Relaxed structures: amorphous SiO2/HfO2 with an oxide layer of 75% Ba and 25% Zr

Each slab has the added oxide between SiO2 below and HfO2 above. Learned potentials melted, quenched and relaxed it. DFT then relaxed only its middle, for up to 12 steps.

A slab (Ba6Hf24O106Si24Zr2), relaxed in r2SCAN:
162
Lattice="10.5 0 0 0 10.5 0 0 0 30" pbc="T T F"
O 5.676 0.878 5.322
O 5.989 3.707 5.454
O 4.788 8.552 5.538
O 7.83 5.786 5.729
O 5.156 6.067 6.085
Si 5.198 10.013 6.141
Si 5.959 2.256 6.204
Si 6.423 5.077 6.23
O -0.001 6.681 6.177
O 2.629 6.923 6.216
Si 4.192 7.309 6.444
O 2.158 2.069 6.598
O 1.403 4.589 6.593
Si 8.938 6.659 6.584
O 8.448 8.192 6.577
O 8.978 0.225 6.812
O 7.445 2.252 6.827
O 3.774 10.405 6.81
Si 1.363 6.176 6.917
O 10.113 2.678 7.12
O 6.44 9.789 7.162
O 4.737 2.256 7.304
Si 1.163 3.161 7.28
Si 3.377 1.341 7.394
Si 8.837 1.728 7.425
Si 8.029 9.513 7.37
O 6.666 4.734 7.824
O 4.245 7.67 8.041
O 8.926 6.031 8.095
O 1.363 6.406 8.544
O 6.693 7.176 8.665
O 1.645 3.34 8.836
Si 7.486 5.762 8.778
O 2.813 1.052 8.891
O 8.643 1.626 9.032
O 8.263 9.516 8.98
Si 5.213 7.354 9.282
Si 2.652 2.484 9.77
O 4.013 3.313 9.848
O 4.796 5.897 9.816
Si 8.515 0.303 9.957
Si 1.206 5.923 10.078
O 7.498 5.284 10.314
O 5.087 8.507 10.417
O 2.517 5.266 10.648
Si 4.069 4.737 10.706
O 10.404 5.161 10.712
O 9.862 0.144 10.885
O 7.224 0.497 10.892
O 0.848 7.29 11.008
Ba 2.313 9.443 10.989
O 2.033 2.057 11.18
Si 7.445 5.855 11.868
Si 10.206 6.368 11.857
O 8.714 6.953 11.864
O 4.536 4.462 12.149
O 6.096 6.764 12.117
Si 5.395 8.216 12.05
Si 7.007 0.183 12.469
Si 10.072 0.225 12.543
O 6.595 9.14 12.643
O 3.976 8.419 12.733
Si 1.85 2.316 12.812
O 5.808 1.086 12.986
O 0.391 1.576 13.005
O 7.592 4.827 13.037
O 0.431 9.481 13.02
O 8.524 0.407 13.105
O 1.691 3.82 13.319
O 0.193 5.986 13.326
O 3.19 1.599 13.392
Si 4.716 1.625 14.13
Si 0.866 4.849 14.334
Ba 4.815 5.361 14.413
Ba 8.125 2.884 14.571
O 5.407 2.942 14.664
Ba 2.471 9.257 14.88
O 10.304 4.086 15.225
O 1.952 5.664 15.205
O 4.527 0.546 15.318
O 7.519 0.293 15.642
Ba 8.793 8.686 15.785
O 1.661 1.042 16.164
O 3.948 7.515 16.223
Zr 6.265 0.972 16.922
O 4.076 4.973 16.932
O 1.124 7.944 17.049
Hf 2.546 6.311 17.066
O 4.647 2.347 17.235
Hf 3.145 0.963 17.343
O 7.524 2.599 17.339
O 6.877 8.175 17.38
O 4.522 10.021 17.545
Ba 0.363 3.057 17.679
Hf 4.902 8.174 17.87
Zr 4.219 3.843 18.543
O 2.162 4.884 18.604
O 6.696 0.055 18.705
O 9.362 7.518 18.67
O 2.076 10.213 18.71
O 9.19 4.656 18.833
O 6.054 5.063 18.787
Hf 0.621 8.713 18.843
O 9.488 10.024 18.793
O 3.237 7.23 18.861
O 2.84 2.218 18.975
Hf 7.491 3.591 19.093
Hf 7.739 8.679 19.222
O 5.6 2.654 19.707
O 5.723 7.954 19.728
O 0.507 1.928 20.131
O 0.81 7.287 20.237
O 8.007 2.033 20.275
Hf 9.514 6.03 20.262
Hf 2.242 0.829 20.382
Hf 6.071 0.883 20.434
Hf 2.312 5.936 20.359
Hf 9.508 0.741 20.469
Hf 6.096 6.136 20.494
O 7.875 7.223 20.647
O 4.212 0.1 20.797
O 4.187 5.076 20.759
O 7.654 4.774 20.922
O 0.688 4.868 20.941
O 0.715 9.958 20.912
O 7.709 9.994 20.939
O 2.461 0.766 22.552
O 5.961 0.77 22.553
O 9.454 0.771 22.553
O 2.462 6.016 22.551
O 5.96 6.019 22.551
O 9.454 6.02 22.552
O 2.466 3.49 22.743
O 5.966 3.493 22.749
O 9.465 3.494 22.749
O 2.467 8.741 22.745
O 5.967 8.743 22.749
O 9.465 8.745 22.749
Hf 0.716 4.607 23.035
Hf 4.216 4.608 23.036
Hf 7.714 4.61 23.038
Hf 0.716 9.857 23.036
Hf 4.217 9.857 23.037
Hf 7.715 9.86 23.04
Hf 2.466 2.021 24.136
Hf 5.966 2.022 24.139
Hf 9.465 2.024 24.138
Hf 2.466 7.27 24.134
Hf 5.966 7.27 24.137
Hf 9.465 7.273 24.137
O 0.713 0.728 24.506
O 4.216 0.727 24.508
O 7.711 0.731 24.513
O 0.713 5.978 24.504
O 4.215 5.976 24.507
O 7.711 5.98 24.51
O 0.718 3.169 24.562
O 4.214 3.169 24.563
O 7.717 3.172 24.564
O 0.718 8.418 24.561
O 4.215 8.418 24.563
O 7.717 8.421 24.565

A slab (Ba6Hf24O106Si24Zr2), relaxed in r2SCAN:
162
Lattice="10.5 0 0 0 10.5 0 0 0 29" pbc="T T F"
O 1.223 1.496 5.109
O 0.797 4.043 5.102
O 8.543 4.627 5.078
O 10.306 6.548 5.1
O 5.775 4.204 5.339
O 3.434 2.932 5.393
O 0.224 9.252 5.438
Si 10.056 5 5.582
Si 1.808 2.898 5.718
Si 1.114 0.074 5.89
Si 7.151 4.893 5.902
O 6.842 6.506 5.934
O 2.092 7.518 5.93
O 2.669 10.062 5.944
Si 0.482 7.724 5.982
O 4.549 8.046 6.24
Si 4.738 3.371 6.296
Si 3.081 8.616 6.578
Si 5.918 7.465 6.871
O 5.706 2.26 7.066
O 10.038 4.964 7.213
O 0.391 0.531 7.258
O 7.397 4.171 7.349
O 8.363 1.619 7.444
O 1.788 3.089 7.355
O 6.677 8.809 7.353
O 4.088 4.281 7.492
O 0.072 7.45 7.558
Si 7.131 2.637 7.833
Si 9.507 0.617 8.066
O 2.691 8.867 8.143
Si 2.647 4.184 8.228
O 1.87 5.605 8.217
Si 0.286 5.98 8.238
O 5.611 6.534 8.163
O 8.942 9.605 8.171
Si 7.537 9.067 8.698
O 6.909 2.534 9.431
Si 6.506 6.444 9.507
O 7.63 7.632 9.47
O 9.751 1.188 9.57
O 6.793 10.152 9.613
O 7.106 5.034 9.72
Si 3.006 9.036 9.727
O 2.833 3.78 9.774
O 10.275 5.913 9.761
O 4.565 8.833 10.148
O 2.674 0.06 10.209
O 9.023 3.71 10.415
Si 7.412 3.66 10.484
O 2.303 7.805 10.598
O 5.638 6.593 10.869
Si 9.878 4.931 11.035
Si 9.645 0.98 11.178
Si 7.022 10.219 11.211
Si 2.29 3.926 11.282
O 8.673 10.119 11.338
Si 5.206 8.04 11.4
O 0.725 4.111 11.487
O 0.662 0.729 11.617
Si 2.246 0.82 11.6
O 6.249 0.906 11.881
O 2.684 2.413 11.889
O 2.836 5.396 11.925
O 6.505 8.821 11.933
O 6.783 3.579 11.955
Si 2.68 7.038 12.005
O 9.185 5.741 12.215
O 9.037 1.938 12.294
O 4.136 7.63 12.55
O 2.757 10.369 12.83
O 1.71 7.697 13.134
Ba 9.217 8.185 13.081
Zr 7.225 1.948 13.334
Ba 6.842 5.362 13.814
Si 1.876 9.28 13.801
O 0.397 9.8 13.895
O 7.81 0.191 14.197
O 5.815 2.187 14.779
O 8.21 3.237 14.823
O 7.161 7.716 14.841
O 2.706 9.249 15.148
Ba 10.119 1.326 15.218
Ba 3.71 1.179 15.486
Zr 7.334 9.465 15.725
Ba 4.314 7.484 15.89
O 5.373 9.863 16.214
O 5.976 4.592 16.333
O 9.236 9.44 16.261
Hf 6.962 2.756 16.403
O 8.356 1.342 17.013
Ba 9.045 5.468 17.226
O 5.934 1.637 17.81
O 0.505 0.925 17.97
O 3.68 3.682 17.991
O 0.732 6.34 17.979
O 6.852 6.594 18.007
O 3.639 8.845 18.036
O 7.229 9.457 18.026
O 3.506 0.872 18.068
O 3.781 6.166 18.074
O 0.398 8.928 18.131
Hf 9.228 10.174 18.136
O 0.329 3.689 18.153
O 7.455 3.732 18.298
Hf 5.295 10.147 18.286
Hf 5.535 4.952 18.359
Hf 2.018 4.859 18.552
Hf 2.003 9.998 18.602
Hf 0.387 2.235 19.519
Hf 7.019 2.206 19.536
Hf 3.776 2.322 19.546
Hf 0.24 7.492 19.603
Hf 7.279 7.678 19.619
Hf 3.788 7.501 19.657
O 9.015 8.805 19.707
O 8.959 1.284 19.825
O 5.472 8.71 19.779
O 5.456 3.485 19.871
O 2.066 3.397 19.975
O 9.006 6.281 19.975
O 2.043 8.635 20.047
O 1.951 0.899 20.098
O 5.455 0.872 20.07
O 2.043 6.116 20.13
O 5.468 6.17 20.103
O 0.229 2.09 21.729
O 3.736 2.087 21.724
O 7.241 2.087 21.724
O 0.239 7.342 21.738
O 3.745 7.341 21.729
O 7.24 7.34 21.733
O 0.237 4.816 21.927
O 3.74 4.813 21.915
O 7.239 4.812 21.924
O 0.235 10.062 21.93
O 3.736 10.061 21.923
O 7.239 10.059 21.925
Hf 1.986 0.679 22.212
Hf 5.488 0.675 22.206
Hf 8.985 0.679 22.213
Hf 1.99 5.932 22.213
Hf 5.49 5.93 22.212
Hf 8.987 5.931 22.219
Hf 0.235 3.344 23.313
Hf 3.738 3.344 23.305
Hf 7.236 3.339 23.31
Hf 0.237 8.595 23.323
Hf 3.738 8.592 23.316
Hf 7.237 8.592 23.32
O 5.488 2.047 23.675
O 8.983 2.049 23.686
O 1.985 2.051 23.68
O 1.991 4.492 23.735
O 5.484 4.489 23.736
O 8.985 4.491 23.743
O 1.996 7.3 23.688
O 5.489 7.297 23.689
O 8.986 7.299 23.695
O 1.987 9.743 23.743
O 5.487 9.741 23.739
O 8.985 9.743 23.747

A slab (Ba6Hf24O106Si24Zr2), relaxed in r2SCAN:
162
Lattice="10.5 0 0 0 10.5 0 0 0 30" pbc="T T F"
O 4.267 8.167 5.423
O 5.078 5.465 5.477
O 4.216 2.88 5.552
O 3.462 0.288 5.666
O 1.594 2.156 5.946
O 9.48 2.924 5.864
O 6.843 3.628 5.916
Si 5.203 6.975 6.103
O 1.657 8.867 6.062
Si 3.172 1.799 6.223
Si 5.261 3.991 6.177
O 6.788 7.422 6.205
Si 3.259 9.254 6.174
O 10.28 0.239 6.299
O 8.656 5.58 6.386
O 9.494 8.159 6.435
Si 0.085 1.847 6.495
Si 8.335 3.964 6.49
Si 0.212 9.227 6.786
Si 8.275 7.118 6.867
O 4.516 6.729 7.542
O 3.715 9.208 7.744
O 3.427 1.845 7.834
O 4.916 3.97 7.789
O 0.013 2.103 8.096
O 8.313 3.641 8.071
O 0.502 9.185 8.404
O 8.092 7.309 8.487
Si 3.869 7.798 8.542
Si 4.4 2.756 8.762
Si 9.313 2.744 8.964
O 2.362 7.375 8.97
O 5.733 1.923 9.157
O 10.398 6.897 9.536
Si 0.999 8.073 9.482
O 8.315 1.749 9.792
Si 8.828 6.875 9.819
O 4.845 7.896 9.819
O 10.279 3.599 9.976
O 3.407 2.896 10.079
O 8.36 5.396 10.23
Si 6.837 2.065 10.408
O 1.097 8.728 10.937
O 1.755 0.692 11.012
O 8.339 7.854 11.003
Si 2.613 2.061 11.262
O 7.051 3.483 11.271
Si 0.429 4.074 11.377
O 1.298 5.43 11.384
Si 4.617 8.114 11.406
O 6.297 1.005 11.49
Si 8.126 4.661 11.64
O 4.375 9.7 11.595
O 3.388 7.22 11.887
O 1.444 2.948 11.984
Si 1.138 9.973 11.969
Si 4.974 0.515 12.3
O 3.793 1.655 12.326
O 9.556 4.2 12.311
O 5.962 7.752 12.252
Si 7.553 7.511 12.369
Si 2.418 6 12.501
O 7.605 5.86 12.647
O 10.107 10.209 12.565
O 3.343 4.856 13.044
O 2.079 9.768 13.255
O 8.268 8.383 13.508
O 1.498 6.81 13.575
O 5.393 0.206 13.818
Si 9.146 9.766 13.849
O 8.067 0.469 14.108
Ba 5.48 5.107 14.382
Si 6.581 0.958 14.704
O 6.419 2.554 14.665
Ba 2.079 1.455 14.835
Zr 2.429 8.243 14.793
O 10.044 9.467 15.135
Ba 10.309 5.628 15.293
O 4.057 7.37 15.375
O 7.88 5.203 15.834
O 2.086 9.777 16.119
O 6.444 0.509 16.233
O 0.454 3.017 16.224
O 3.06 4.296 16.263
O 1.634 7.215 16.303
Ba 8.604 2.261 16.766
O 5.413 5.882 16.978
Hf 3.394 6.214 17.106
Zr 0.36 9.111 17.1
Ba 5.167 2.779 17.222
O 9.685 7.405 17.311
Hf 7.331 5.929 17.528
Hf 1.791 3.431 17.584
O 2.846 1.747 17.836
O 10.061 0.278 17.907
Ba 5.288 9.408 17.878
O 1.384 5.363 18.257
O 7.282 7.79 18.407
O 9.086 4.992 18.522
O 3.547 7.6 18.559
O 6.688 4.319 18.694
O 3.737 4.639 18.803
Hf 10.415 6.56 19.013
O 0.968 8.385 18.969
O 7.874 1.335 19.099
O 4.957 1.218 19.339
O 1.446 3.042 19.631
Hf 9.84 0.823 19.862
Hf 2.922 1.339 19.947
O 1.217 0.385 20.058
Hf 5.237 4.696 20.23
Hf 2.572 8.093 20.221
Hf 8.155 4.42 20.274
Hf 2.279 4.736 20.335
Hf 7.499 8.047 20.367
O 6.331 9.593 20.433
Hf 6.554 1.135 20.495
O 6.594 6.143 20.522
O 1.266 6.432 20.61
O 9.114 6.419 20.678
O 9.067 9.714 20.727
O 3.533 9.825 20.656
O 9.317 2.831 20.761
O 3.776 3.124 20.843
O 6.486 3.18 20.849
O 3.844 6.208 20.843
O 2.597 1.117 22.422
O 7.847 1.113 22.422
O 2.597 4.614 22.423
O 7.844 4.616 22.423
O 2.597 8.116 22.421
O 7.847 8.111 22.421
O 5.125 1.116 22.622
O 10.377 1.112 22.621
O 5.125 4.618 22.622
O 10.375 4.61 22.622
O 5.126 8.116 22.62
O 10.375 8.113 22.619
Hf 4.014 2.866 22.906
Hf 9.264 2.861 22.907
Hf 4.013 6.367 22.907
Hf 9.264 6.362 22.906
Hf 4.014 9.865 22.906
Hf 9.265 9.864 22.906
Hf 1.353 1.111 24.009
Hf 6.6 1.114 24.009
Hf 1.351 4.61 24.009
Hf 6.599 4.615 24.01
Hf 1.35 8.111 24.008
Hf 6.602 8.114 24.008
O 0.207 2.861 24.434
O 2.648 2.863 24.379
O 5.454 2.868 24.434
O 7.895 2.863 24.378
O 0.208 6.362 24.431
O 2.648 6.365 24.38
O 5.457 6.368 24.433
O 7.899 6.367 24.381
O 0.207 9.862 24.433
O 2.648 9.863 24.379
O 5.456 9.864 24.433
O 7.897 9.867 24.378

A slab (Ba6Hf24O106Si24Zr2), relaxed in r2SCAN:
162
Lattice="10.5 0 0 0 10.5 0 0 0 30" pbc="T T F"
O 6.141 0.869 5.457
O 5.346 5.989 5.635
O 4.824 8.987 5.578
O 8.602 1.873 5.744
O 6.362 3.542 5.684
O 3.577 0.885 6.077
Si 7.016 2.098 6.084
Si 4.957 0.007 6.185
O 0.947 1.643 6.218
O 10.083 3.88 6.207
Si 5.143 7.518 6.245
O 1.465 5.712 6.311
O 9.335 6.486 6.268
Si 9.977 2.309 6.553
Si 5.979 4.816 6.614
O 6.708 7.78 6.725
Si 10.425 5.354 6.763
Si 2.174 0.802 6.898
O 1.809 9.721 6.87
Si 7.979 6.825 7.144
O 3.753 7.246 7.108
O 7.331 5.355 7.333
Si 2.366 6.455 7.462
O 6.782 2.084 7.697
O 5.356 10.391 7.783
O 5.014 4.557 7.894
O 1.222 7.476 8.008
O 9.706 1.882 8.099
Si 1.21 9.049 8.217
O 10.347 5.186 8.379
O 2.41 1.189 8.494
O 8.545 7.534 8.463
O 10.334 9.829 8.493
Si 6.513 0.741 8.554
O 2.702 5.34 8.589
O 7.905 10.429 8.572
Si 9.359 0.531 8.934
Si 4.13 4.897 9.21
Si 3.66 1.724 9.626
O 5.357 1.314 9.668
O 2.038 9.272 9.684
O 3.844 3.357 9.789
Si 10.306 4.87 10.002
O 4.93 5.915 10.081
Si 8.641 7.38 10.078
O 9.328 3.667 10.21
O 9.385 0.82 10.503
Ba 7.058 3.731 10.623
O 9.677 6.288 10.564
O 7.206 6.899 10.681
O 9.101 8.74 10.805
O 2.916 1.018 10.88
O 1.193 4.747 10.861
Si 2.217 10.042 11.132
Si 5.682 6.801 11.214
O 5.001 8.21 11.311
Si 9.595 10.094 11.537
O 0.702 10.101 11.849
O 7.342 1.925 12.25
O 3.155 9.491 12.339
Si 1.56 5.04 12.445
O 3.207 4.801 12.53
O 5.644 5.875 12.513
O 5.845 10.269 12.476
Si 4.729 9.088 12.697
O 8.607 10.2 12.825
Si 7.139 0.536 13.048
O 1.011 6.396 13.045
O 8.644 4.379 13.281
O 0.881 3.845 13.411
Si 4.539 5.064 13.453
O 5.424 3.711 13.732
Ba 9.048 7.394 13.891
O 5.043 8.307 14.019
Hf 7.322 3.035 14.097
Si 9.951 3.95 14.198
O 6.981 1.061 14.559
Ba 1.021 0.503 14.717
O 9.548 2.436 14.669
O 4.082 5.749 14.821
O 6.969 6.671 15.235
O 0.204 8.754 15.287
O 3.432 0.785 15.516
O 9.894 4.86 15.537
Ba 1.593 6.548 15.663
O 7.512 3.482 15.99
Zr 5.141 7.326 15.963
O 3.319 8.308 16.022
Ba 4.554 2.932 16.215
O 9.511 0.365 16.633
Hf 7.931 5.574 16.632
O 9.072 7.2 16.584
Zr 9.16 2.274 16.882
O 5.785 5.226 16.86
O 5.561 9.259 16.978
Hf 3.497 10.037 16.954
Hf 9.993 8.899 17.163
O 1.553 10.387 17.39
O 0.523 2.386 17.809
O 0.819 7.431 17.98
O 7.609 1.503 18.067
O 4.43 7.013 18.148
O 4.633 1.01 18.168
O 8.817 3.798 18.429
O 8.116 9.044 18.371
Hf 6.486 10.319 18.401
O 7.427 6.174 18.489
O 3.837 3.904 18.683
Hf 5.429 5.323 18.78
Hf 0.926 0.863 19.074
O 10.46 9.625 19.326
Ba 0.815 4.389 19.522
O 2.764 9.255 19.472
Hf 4.456 2.32 19.756
Hf 7.886 2.6 19.757
O 6.147 3.699 19.756
Hf 7.772 7.646 19.761
Hf 1.04 8.035 19.799
Hf 4.243 8.037 19.864
O 6.019 9.055 19.853
O 2.544 1.589 20.16
O 9.688 1.636 20.212
O 6.219 1.244 20.27
O 2.616 6.693 20.325
O 9.661 6.893 20.275
O 5.943 6.602 20.37
O 0.864 2.693 21.945
O 4.357 2.695 21.943
O 7.865 2.692 21.942
O 0.863 7.942 21.94
O 4.358 7.945 21.94
O 7.865 7.943 21.937
O 0.867 0.166 22.134
O 4.365 0.17 22.134
O 7.867 0.168 22.135
O 0.868 5.415 22.136
O 4.365 5.419 22.134
O 7.867 5.417 22.129
Hf 2.615 1.287 22.427
Hf 6.117 1.285 22.426
Hf 9.618 1.284 22.427
Hf 2.616 6.536 22.426
Hf 6.118 6.534 22.421
Hf 9.618 6.534 22.422
Hf 0.867 3.949 23.529
Hf 4.366 3.952 23.526
Hf 7.868 3.951 23.522
Hf 0.866 9.198 23.524
Hf 4.365 9.201 23.524
Hf 7.867 9.197 23.523
O 2.615 2.659 23.899
O 6.115 2.66 23.894
O 9.617 2.657 23.897
O 6.119 5.1 23.949
O 2.614 7.909 23.895
O 6.116 7.908 23.889
O 9.615 7.906 23.892
O 2.619 5.102 23.956
O 9.615 5.1 23.951
O 6.116 10.349 23.952
O 9.617 10.347 23.954
O 2.617 10.351 23.953

A slab (Ba6Hf24O106Si24Zr2), relaxed in r2SCAN:
162
Lattice="10.5 0 0 0 10.5 0 0 0 30" pbc="T T F"
O 1.266 4.502 5.48
O 0.423 7.21 5.589
O 9.204 5.132 5.657
O 2.024 1.841 5.806
O 6.231 4.824 5.845
O 7.524 7.031 5.914
O 1.295 9.807 5.873
Si 0.225 5.643 6.045
O 9.134 9.117 6.028
O 6.347 9.361 5.995
O 3.734 3.728 6.189
Si 2.143 3.384 6.309
Si 7.704 5.474 6.252
Si 0.193 8.676 6.314
O 3.873 10.435 6.397
Si 2.305 0.413 6.539
Si 7.675 8.526 6.475
Si 4.957 4.532 6.874
Si 5.14 9.681 7.07
O 4.251 5.845 7.512
O 0.579 5.734 7.639
O 7.866 5.01 7.8
O 4.654 8.32 7.81
O 1.551 3.405 7.851
O 0.396 8.59 7.905
O 2.048 0.667 8.123
O 5.615 3.677 8.091
O 7.579 8.41 8.101
O 5.914 10.472 8.272
O 7.849 2.363 8.54
Si 7.139 3.821 8.62
Si 4.088 7.032 8.6
Si 1.022 4.642 8.763
O 2.556 7.418 8.95
Si 7.001 9.549 9.095
O 10.307 1.301 9.305
Si 1.189 8.236 9.253
Si 1.295 0.703 9.527
O 2.498 4.728 9.619
O 8.092 0.074 9.711
Si 8.754 1.561 9.708
O 5.061 6.63 9.785
O 10.446 4.761 9.935
O 6.791 4.429 10.113
O 1.378 9.634 10.067
O 0.331 7.236 10.213
O 6.273 8.896 10.385
O 2.178 1.502 10.568
Si 5.796 5.539 10.753
O 8.682 2.279 11.152
Si 2.853 4.687 11.204
Si 0.105 5.867 11.283
O 4.453 4.998 11.516
O 6.796 6.513 11.591
Si 6.814 8.127 11.7
O 1.755 5.769 11.783
O 8.282 8.77 12.008
Si 2.727 1.756 12.103
O 2.636 3.383 12.123
O 9.836 4.604 12.203
O 4.173 1.081 12.288
Ba 3.066 9.121 12.289
Si 8.887 3.324 12.529
O 10.058 6.935 12.54
O 5.789 8.51 12.902
Ba 6.652 1.083 13.023
O 7.389 3.539 13.043
O 1.72 0.968 13.099
Si 9.167 8.081 13.225
O 9.653 2.38 13.645
O 10.176 9.064 14.022
O 7.954 7.72 14.257
Ba 1.382 5.757 14.396
O 2.222 8.357 14.459
Si 6.429 8.367 14.502
Zr 0.645 1.641 14.801
O 1.917 3.068 14.91
O 6.394 9.897 14.973
Si 0.874 8.887 15.185
Ba 5.873 4.474 15.348
O 5.615 7.376 15.411
O 1.144 10.37 15.733
O 3.45 5.208 15.837
O 8.149 5.198 16.032
O 0.422 7.757 16.276
Ba 4.07 9.76 16.394
O 7.756 2.432 16.626
Hf 2.496 3.813 16.698
O 0.639 4.936 16.674
O 0.213 2.245 16.835
O 4.095 2.488 16.92
Zr 9.257 3.981 16.955
Ba 7.466 7.242 17.551
Hf 0.658 6.792 18.077
O 5.178 8.435 18.272
O 5.699 0.463 18.379
Hf 7.493 1.587 18.351
O 9.461 5.576 18.425
O 9.248 0.418 18.528
O 2.366 0.486 18.547
O 2.387 5.581 18.499
O 5.459 5.686 18.485
O 2.209 2.949 18.599
O 2.235 8.152 18.629
Hf 0.537 1.62 18.802
Hf 4.146 1.894 18.847
O 8.9 3.042 18.886
Hf 3.953 7.001 18.999
O 6.105 2.888 19.075
O 10.081 8.162 19.101
O 7.428 8.495 19.887
Hf 5.755 9.575 19.988
Hf 2.204 4.316 20.139
Hf 5.687 4.534 20.082
Hf 9.105 9.589 20.07
Hf 2.413 9.651 20.068
Hf 9.402 4.539 20.155
O 0.479 3.089 20.278
O 3.981 3.273 20.31
O 0.557 0.18 20.476
O 4.022 0.454 20.512
O 7.45 0.489 20.517
O 4.04 8.407 20.495
O 7.533 5.303 20.559
O 0.582 5.695 20.552
O 3.96 5.734 20.62
O 2.264 4.489 22.223
O 5.767 4.481 22.226
O 9.264 4.484 22.223
O 2.259 9.735 22.222
O 5.765 9.731 22.228
O 9.255 9.735 22.226
O 2.264 1.759 22.424
O 5.764 1.756 22.431
O 9.262 1.76 22.426
O 2.262 7.011 22.408
O 5.761 7.005 22.416
O 9.259 7.009 22.412
Hf 0.511 0.645 22.712
Hf 4.012 0.645 22.718
Hf 7.513 0.642 22.719
Hf 0.51 5.894 22.701
Hf 4.01 5.892 22.706
Hf 7.511 5.89 22.706
Hf 2.264 3.231 23.808
Hf 5.766 3.227 23.813
Hf 9.266 3.23 23.81
Hf 2.26 8.475 23.802
Hf 5.762 8.473 23.806
Hf 9.26 8.473 23.805
O 0.515 2.079 24.239
O 4.013 2.079 24.245
O 7.515 2.077 24.247
O 0.513 4.52 24.174
O 4.011 4.518 24.178
O 7.516 4.517 24.181
O 0.512 7.324 24.228
O 4.008 7.323 24.232
O 7.511 7.321 24.233
O 0.507 9.764 24.177
O 4.007 9.763 24.18
O 7.509 9.761 24.186

A slab (Ba6Hf24O106Si24Zr2), relaxed in r2SCAN:
162
Lattice="10.5 0 0 0 10.5 0 0 0 30" pbc="T T F"
O 4.432 2.27 5.375
O 1.666 3.479 5.491
O 6.175 0.134 5.66
O 9.395 3.806 5.719
O 7.003 2.709 5.792
O 8.606 9.774 6.043
Si 5.783 1.675 6.102
Si 3.135 2.977 6.107
O 7.207 5.324 6.335
O 6.801 7.912 6.316
Si 0.353 3.848 6.443
Si 7.929 3.869 6.445
O 0.163 8.031 6.366
Si 7.053 9.508 6.486
O 0.58 0.2 6.6
O 3.737 4.37 6.673
O 2.503 6.864 6.819
Si 10.016 9.482 6.783
O 2.725 1.775 7.113
O 0.433 5.36 7.059
Si 6.63 6.561 7.221
Si 0.928 6.899 7.272
Si 3.577 5.791 7.418
O 5.041 6.431 7.51
Si 1.262 1.297 7.603
O 0.365 2.667 7.59
O 5.627 1.62 7.736
O 8.175 3.65 8.032
O 6.676 9.743 8.059
O 9.646 9.429 8.351
O 7.392 6.573 8.666
Si 6.426 0.661 8.794
O 2.892 5.455 8.85
O 0.65 7.372 8.828
O 1.536 0.612 9.031
O 7.923 1.244 9.056
Si 7.911 2.878 9.441
Si 10.329 8.505 9.549
O 5.406 0.343 9.942
O 6.412 3.219 10.127
Si 7.574 7.306 10.115
O 9.134 7.729 10.346
Si 2.983 5.752 10.446
O 9.061 3.132 10.495
O 6.732 8.633 10.521
O 3.159 7.411 10.666
O 4.344 4.853 10.809
O 0.84 8.979 10.774
Ba 0.211 1.185 10.975
Si 5.157 3.499 11.133
Si 4.522 0.512 11.24
O 3.178 10.126 11.231
O 4.255 2.119 11.348
O 1.753 5.248 11.286
O 7.313 6.258 11.364
Si 2.404 8.66 11.417
Ba 10.001 4.879 11.93
Si 6.97 9.517 11.892
O 8.245 10.447 11.995
O 5.565 10.326 12.349
O 5.668 3.77 12.665
Si 7.172 6.72 12.95
O 2.249 8.449 12.985
O 7.041 8.339 13.053
O 10.456 2.664 13.594
O 5.754 6.224 13.594
O 8.441 6.175 13.757
Si 5.165 4.74 13.851
Ba 0.135 7.898 14.143
O 3.61 4.873 14.274
Ba 8.302 1.124 14.364
O 1.047 5.145 14.807
Ba 4.811 9.337 14.9
O 4.881 1.539 14.98
O 5.951 4.095 15.128
Zr 0.868 3.065 15.218
O 10.45 10.276 15.154
Si 2.554 5.312 15.466
O 7.492 9.626 15.618
Si 5.564 2.645 15.852
O 2.122 1.625 16.084
O 2.87 6.707 16.146
Ba 8.183 5.062 16.177
O 6.958 2.188 16.527
O 2.447 4.062 16.529
O 9.271 7.623 16.548
O 2.646 9.223 16.454
O 10.005 2.853 16.639
Si 7.841 8.447 16.589
Hf 1.136 10.425 16.609
O 6.584 7.39 16.651
O 4.839 3.195 17.268
Zr 2.977 2.473 17.812
Hf 2.839 7.811 17.905
O 0.603 9.144 18.136
O 7.918 8.84 18.244
O 4.64 8.855 18.186
O 1.042 1.23 18.386
O 8.067 0.963 18.494
O 4.436 1.109 18.469
O 7.998 3.516 18.527
O 4.417 6.344 18.462
O 1.041 6.536 18.458
Hf 6.336 2.184 18.578
Hf 9.649 2.247 18.6
O 8.037 6.273 18.566
Hf 6.119 7.523 18.697
Hf 9.767 7.608 18.692
O 2.72 3.869 19.327
O 10.129 3.793 19.748
O 2.647 8.968 19.717
O 5.955 3.744 19.843
Hf 4.389 10.143 19.889
Hf 7.97 4.912 19.968
Hf 4.396 5.03 19.965
Hf 1.092 5.165 19.958
Hf 7.951 10.107 19.99
Hf 1.023 10.257 19.961
O 6.217 8.968 20.163
O 9.688 8.965 20.189
O 6.275 1.009 20.365
O 9.774 1.04 20.394
O 6.231 6.208 20.401
O 9.764 6.24 20.409
O 2.714 0.886 20.482
O 2.764 6.18 20.538
O 0.991 5.071 22.082
O 4.49 5.074 22.08
O 7.999 5.072 22.081
O 0.992 10.321 22.081
O 4.493 10.325 22.081
O 7.999 10.321 22.081
O 0.991 2.349 22.277
O 7.989 2.349 22.279
O 4.488 2.352 22.274
O 0.988 7.599 22.28
O 4.487 7.601 22.277
O 7.985 7.598 22.279
Hf 2.739 1.238 22.564
Hf 6.238 1.239 22.565
Hf 9.74 1.236 22.564
Hf 2.737 6.488 22.566
Hf 6.236 6.488 22.567
Hf 9.737 6.486 22.567
Hf 0.991 3.823 23.666
Hf 4.489 3.824 23.664
Hf 7.992 3.823 23.665
Hf 0.989 9.073 23.666
Hf 4.488 9.074 23.666
Hf 7.989 9.072 23.666
O 2.739 5.119 24.039
O 6.24 5.117 24.036
O 9.741 5.117 24.041
O 2.738 10.368 24.037
O 6.24 10.368 24.035
O 9.74 10.366 24.039
O 2.741 2.677 24.09
O 6.237 2.678 24.09
O 9.74 2.677 24.088
O 2.739 7.928 24.091
O 6.234 7.927 24.093
O 9.736 7.926 24.091
